Relaxed surfaces of Sr2SbCl (R-3m)

Miller indices refer to the conventional cell with roughly a = 4.7 Å, c = 21.6 Å. A slab's termination, or an adsorbate's site, needn't be the most stable one. Unless it was free, the lattice is the bulk crystal's, which may come from another functional.

A (10-14) slab (5 Cl, 5 Sb and 10 Sr atoms), relaxed in r2SCAN:
20
Lattice="4.7685 0 0 0 8.9659 0 0 0 28.5352" pbc="T T F"
Sb 2.384 6.474 7.539
Sr 0 8.626 7.823
Sr 0 4.397 7.851
Cl 2.384 2.202 7.956
Sr 2.384 6.741 10.839
Cl 0 4.43 10.907
Sr 2.384 2.115 11.048
Sb 0 8.896 11.02
Sr 0 0.332 14.212
Sb 2.384 2.536 14.268
Sr 0 4.74 14.323
Cl 2.384 7.019 14.268
Sr 2.384 2.957 17.487
Sb 0 5.142 17.515
Cl 0 0.642 17.628
Sr 2.384 7.297 17.696
Cl 2.384 2.87 20.579
Sr 0 0.675 20.684
Sr 0 5.412 20.713
Sb 2.384 7.564 20.996
